Relaxed surfaces of BaSiB2O6 (R-3)

Miller indices refer to the conventional cell with roughly a = 4.8 Å, c = 16.9 Å. A slab's termination, or an adsorbate's site, needn't be the most stable one. Unless it was free, the lattice is the bulk crystal's, which may come from another functional.

A (10-14) slab (8 B, 4 Ba, 24 O and 4 Si atoms), relaxed in r2SCAN+rVV10:
40
Lattice="4.7533 0 0 0 7.8258 0 0 0 26.9956" pbc="T T F"
O 4.651 0.114 8.185
O 1.036 4.035 8.714
B 4.67 1.273 8.831
Ba 2.275 7.009 8.964
O 3.457 1.911 9.176
O 3.415 4.374 9.182
O 1.094 1.725 9.448
Si 2.253 3.072 9.426
B 4.749 4.609 9.436
O 0.36 5.552 10.363
O 2.124 3.251 11.1
O 3.366 6.966 11.533
B 2.42 4.341 11.919
O 1.061 7.383 11.914
Ba 4.642 1.957 11.958
Si 0.014 5.97 12.045
O 3.733 4.533 12.226
B 2.372 7.547 12.292
O 1.426 4.986 12.578
O 2.699 0.656 13.234
O 4.431 6.334 13.762
O 0.951 2.004 14.418
B 0.004 7.269 14.703
O 3.397 2.457 14.77
Si 2.362 1.02 14.95
Ba 2.488 5.033 15.037
B 4.71 2.649 15.076
O 1.316 7.433 15.081
O 3.764 0.024 15.462
O 0.252 3.739 15.895
O 2.016 1.438 16.632
O 1.282 5.265 17.547
B 2.381 2.381 17.559
Si 0.124 3.918 17.57
O 3.715 2.616 17.813
O 3.673 5.079 17.819
Ba 0.102 7.806 18.031
B 2.46 5.717 18.165
O 1.34 2.955 18.281
O 2.479 6.876 18.81

A (0001) slab (12 B, 6 Ba, 36 O and 6 Si atoms), relaxed in r2SCAN+rVV10:
60
Lattice="4.7533 0 0 0 8.233 0 0 0 32.5347" pbc="T T F"
O 0.207 1.54 7.339
O 3.049 7.815 7.496
O 0.833 7.06 7.814
Si 4.537 0.042 7.892
B 2.17 7.068 8.295
B 0.252 1.997 8.673
O 0.587 3.082 9.296
O 4.64 0.74 9.421
O 2.499 6.512 9.444
Ba 0.103 5.472 10.494
Ba 2.358 1.334 10.831
O 3.727 3.742 12.404
O 2.031 5.429 12.449
O 3.758 7.272 12.402
O 1.311 7.826 12.432
O 4.447 1.32 12.467
O 1.433 3.141 12.481
B 2.405 4.116 12.532
B 4.748 8.211 12.526
Si 0.016 2.75 13.49
Si 2.383 6.843 13.464
B 2.385 1.376 14.437
B 0.009 5.493 14.42
O 2.708 0.044 14.494
O 3.379 2.324 14.517
O 0.319 4.159 14.523
O 3.449 5.884 14.508
O 1.006 6.433 14.525
O 1.074 1.77 14.553
Ba 0 0 16.267
Ba 2.377 4.117 16.267
O 3.748 1.8 18.01
O 1.304 2.35 18.027
O 4.434 4.074 18.012
O 1.375 5.91 18.018
O 3.68 6.463 17.982
O 2.045 8.189 18.04
B 4.744 2.74 18.114
B 2.368 6.857 18.097
Si 4.737 5.483 19.045
Si 2.37 1.39 19.071
B 0.006 0.022 20.008
B 2.349 4.117 20.003
O 3.443 0.407 20.103
O 0.996 0.961 20.133
O 2.722 2.804 20.086
O 1.026 4.491 20.13
O 3.32 5.092 20.054
O 0.306 6.913 20.068
Ba 2.396 6.899 21.704
Ba 4.65 2.761 22.04
O 2.254 1.721 23.09
O 0.113 7.493 23.113
O 4.166 5.151 23.239
B 4.502 6.236 23.861
B 2.583 1.165 24.239
Si 0.216 8.191 24.643
O 3.92 1.173 24.72
O 1.704 0.418 25.039
O 4.546 6.693 25.196

A (10-14) slab (12 B, 6 Ba, 36 O and 6 Si atoms), relaxed in r2SCAN+rVV10 with the first 20 atoms held:
60
Lattice="4.7533 0 0 0 7.8258 0 0 0 32.8642" pbc="T T F"
O 4.44 6.211 13.769
O 0.998 2.074 14.543
B 0 7.211 14.654
O 3.442 2.455 14.93
Si 2.377 1.026 14.965
Ba 2.377 4.939 14.965
O 1.311 7.422 15
B 0 2.666 15.276
O 3.756 7.803 15.387
O 0.313 3.667 16.161
O 2.063 1.272 16.703
O 3.374 4.961 17.477
B 2.377 2.273 17.588
Ba 0 0 17.899
O 3.688 2.484 17.935
Si 0 3.913 17.899
O 1.066 5.342 17.864
B 2.377 5.553 18.21
O 1.379 2.865 18.321
O 2.69 6.554 19.096
O 4.644 0.102 8.188
O 1.063 4.137 8.655
B 4.553 1.295 8.767
O 3.247 1.857 8.904
Ba 2.244 7.004 8.943
O 3.432 4.336 9.165
Si 2.193 3.08 9.348
B 4.742 4.635 9.402
O 0.874 1.856 9.467
O 0.328 5.592 10.331
O 2.158 3.198 11.032
O 3.364 6.983 11.57
B 2.418 4.301 11.841
Ba 4.712 1.986 12.045
Si 0.003 5.946 12.026
O 1.057 7.366 11.976
O 3.718 4.513 12.167
B 2.371 7.574 12.316
O 1.401 4.917 12.489
O 2.679 0.745 13.218
O 4.451 4.194 19.646
O 0.976 0.022 20.375
B 0.006 5.191 20.548
O 3.412 0.425 20.697
Ba 2.418 2.952 20.819
Si 2.374 6.818 20.838
O 1.32 5.398 20.889
B 4.712 0.638 21.023
O 3.766 5.782 21.294
O 0.219 1.741 21.832
O 2.049 7.173 22.533
O 1.503 3.083 23.397
B 2.388 0.304 23.462
Si 0.184 1.859 23.516
O 3.698 0.603 23.699
Ba 0.133 5.76 23.921
O 3.883 3.081 23.96
B 2.577 3.644 24.097
O 1.314 0.801 24.21
O 2.486 4.837 24.676
